Relaxed structures: Fd-3m TiW(100) [bcc (100)] on I-4 BAsO4(100)

3 cells of TiW(100) on 2 of BAsO4(100), with [011] along [010]; the film is strained by +1.2% and −0.8% in the plane and −0.2% along its normal. The learned potential PET-MAD placed the film on the substrate, for up to three pairs of terminations. DFT then relaxed up to 6 Å on each side of the interface, with the rest of the substrate held and the rest of the film rigid, and the same atoms of each slab alone.

The interface (18 As, 18 B, 72 O, 24 Ti and 24 W atoms), relaxed in r2SCAN+rVV10:
156
Lattice="4.4472 0 0 0 13.6092 0 0 0 46.08" pbc="T T F"
O 2.957 4.058 6.804
O 2.957 10.863 6.804
O 0.923 5.933 7.496
O 0.923 12.737 7.496
As 2.28 4.945 7.943
As 2.28 11.75 7.943
B 0.138 6.535 8.44
B 0.138 13.34 8.44
O 3.295 6.198 8.688
O 3.295 13.002 8.688
O 0.7 0.785 9.148
O 0.7 7.59 9.148
O 1.547 4.258 9.343
O 1.547 11.063 9.343
O 3.2 2.603 9.625
O 3.2 9.407 9.625
B 2.213 3.441 10.327
B 2.213 10.245 10.327
As 4.418 1.728 10.376
As 4.418 8.532 10.376
O 1.208 2.638 11.059
O 1.208 9.442 11.059
O 2.947 4.206 11.352
O 2.947 11.011 11.352
O 3.715 0.8 11.593
O 3.715 7.605 11.593
O 0.993 6.006 11.859
O 0.993 12.811 11.859
B 0 0 12.586
As 2.224 5.103 12.586
B 0 6.805 12.586
As 2.224 11.908 12.586
O 3.455 6.006 13.319
O 3.455 12.811 13.319
O 0.734 0.798 13.578
O 0.734 7.603 13.578
O 1.49 4.2 13.817
O 1.49 11.005 13.817
O 3.216 2.604 14.076
O 3.216 9.409 14.076
As 0 1.701 14.809
B 2.224 3.402 14.809
As 0 8.506 14.809
B 2.224 10.207 14.809
O 1.232 2.604 15.543
O 1.232 9.409 15.543
O 2.957 4.2 15.801
O 2.957 11.005 15.801
O 3.714 0.798 16.041
O 3.714 7.603 16.041
O 0.992 6.006 16.299
O 0.992 12.811 16.299
B 0 0 17.033
As 2.224 5.103 17.033
B 0 6.805 17.033
As 2.224 11.908 17.033
O 3.455 6.006 17.767
O 3.455 12.811 17.767
O 0.734 0.798 18.025
O 0.734 7.603 18.025
O 1.49 4.2 18.265
O 1.49 11.005 18.265
O 3.216 2.604 18.523
O 3.216 9.409 18.523
As 0 1.701 19.256
B 2.224 3.402 19.256
As 0 8.506 19.256
B 2.224 10.207 19.256
O 1.232 2.604 19.99
O 1.232 9.409 19.99
O 2.957 4.2 20.248
O 2.957 11.005 20.248
O 3.714 0.798 20.488
O 3.714 7.603 20.488
O 0.992 6.006 20.747
O 0.992 12.811 20.747
B 0 0 21.456
As 2.215 5.097 21.498
B 4.442 6.789 21.473
As 2.226 11.908 21.47
O 3.451 6.009 22.197
O 3.458 12.809 22.199
O 0.74 0.833 22.396
O 0.736 7.58 22.489
O 1.513 10.98 22.683
O 1.486 4.313 22.802
O 3.234 2.783 22.935
O 3.221 9.361 23.008
As 0.01 1.829 23.535
As 0.026 8.481 23.714
B 2.243 10.208 23.708
B 2.224 3.517 23.847
O 1.246 2.539 24.386
O 1.223 9.426 24.439
O 3.708 0.821 24.707
O 2.918 11.038 24.684
O 2.79 4.157 24.938
O 3.801 7.617 25.011
O 1.149 12.989 25.089
B 4.324 13.385 25.328
As 2.072 11.746 26.033
B 0.023 7.137 26.163
O 1.266 6.75 26.258
O 3.546 12.819 26.327
As 2.091 3.913 26.719
O 3.664 7.233 27.318
O 4.197 1.612 27.964
Ti 4.245 3.778 27.993
W 1.975 6.069 28.123
O 4.025 10.922 28.087
W 1.938 1.771 28.343
Ti 3.917 8.888 28.253
Ti 4.055 13.128 28.321
W 1.739 10.95 28.476
Ti 4.176 6.307 29.507
W 1.936 4.013 29.778
W 1.822 8.642 29.838
W 1.877 13.14 29.924
Ti 4.139 1.785 30.004
Ti 4.076 10.919 30.099
Ti 1.926 6.306 31.221
Ti 1.909 1.833 31.425
W 4.15 4.099 31.358
W 4.09 8.552 31.362
Ti 1.881 10.862 31.538
W 4.107 13.165 31.51
W 4.126 1.821 33.029
Ti 1.913 4.1 32.969
W 4.134 6.323 32.965
Ti 1.89 8.53 32.984
W 4.107 10.853 33.07
Ti 1.893 13.159 33.083
W 1.898 1.791 34.577
Ti 4.122 4.06 34.577
W 1.898 6.328 34.577
Ti 4.122 8.596 34.577
W 1.898 10.864 34.577
Ti 4.122 13.132 34.577
W 1.898 4.059 36.142
W 1.898 8.595 36.142
W 1.898 13.132 36.142
Ti 4.119 1.792 36.182
Ti 4.119 6.328 36.182
Ti 4.119 10.865 36.182
Ti 1.898 1.791 37.768
W 4.122 4.059 37.75
Ti 1.898 6.327 37.768
W 4.122 8.595 37.75
Ti 1.898 10.863 37.768
W 4.122 13.131 37.75
W 4.12 1.791 39.092
W 4.12 6.327 39.092
W 4.12 10.864 39.092
Ti 1.904 4.062 39.342
Ti 1.904 8.598 39.342
Ti 1.904 13.135 39.342

The strained slab of Fd-3m TiW(100) [bcc (100)] alone (24 Ti and 24 W atoms), relaxed in r2SCAN+rVV10:
48
Lattice="4.4472 0 0 0 13.6092 0 0 0 25.6" pbc="T T F"
Ti 4.115 4.015 7.317
Ti 4.115 8.552 7.317
Ti 4.115 13.088 7.317
W 1.891 1.746 7.574
W 1.891 6.283 7.574
W 1.891 10.819 7.574
Ti 4.115 1.747 8.807
Ti 4.115 6.283 8.807
Ti 4.115 10.82 8.807
W 1.891 4.015 8.87
W 1.891 8.551 8.87
W 1.891 13.088 8.87
Ti 1.892 1.747 10.403
W 4.115 4.015 10.421
Ti 1.892 6.283 10.403
W 4.115 8.551 10.421
Ti 1.892 10.819 10.403
W 4.115 13.088 10.421
W 4.115 1.747 12.038
Ti 1.891 4.015 12.033
W 4.115 6.283 12.038
Ti 1.891 8.551 12.033
W 4.115 10.82 12.038
Ti 1.891 13.088 12.033
W 1.891 1.747 13.583
Ti 4.115 4.015 13.583
W 1.891 6.283 13.583
Ti 4.115 8.552 13.583
W 1.891 10.82 13.583
Ti 4.115 13.088 13.583
W 1.891 4.014 15.148
W 1.891 8.551 15.148
W 1.891 13.087 15.148
Ti 4.112 1.747 15.189
Ti 4.112 6.284 15.189
Ti 4.112 10.82 15.189
Ti 1.891 1.746 16.774
W 4.115 4.014 16.757
Ti 1.891 6.282 16.774
W 4.115 8.55 16.757
Ti 1.891 10.819 16.774
W 4.115 13.087 16.757
W 4.113 1.747 18.098
W 4.113 6.283 18.098
W 4.113 10.819 18.098
Ti 1.897 4.017 18.348
Ti 1.897 8.554 18.348
Ti 1.897 13.09 18.348
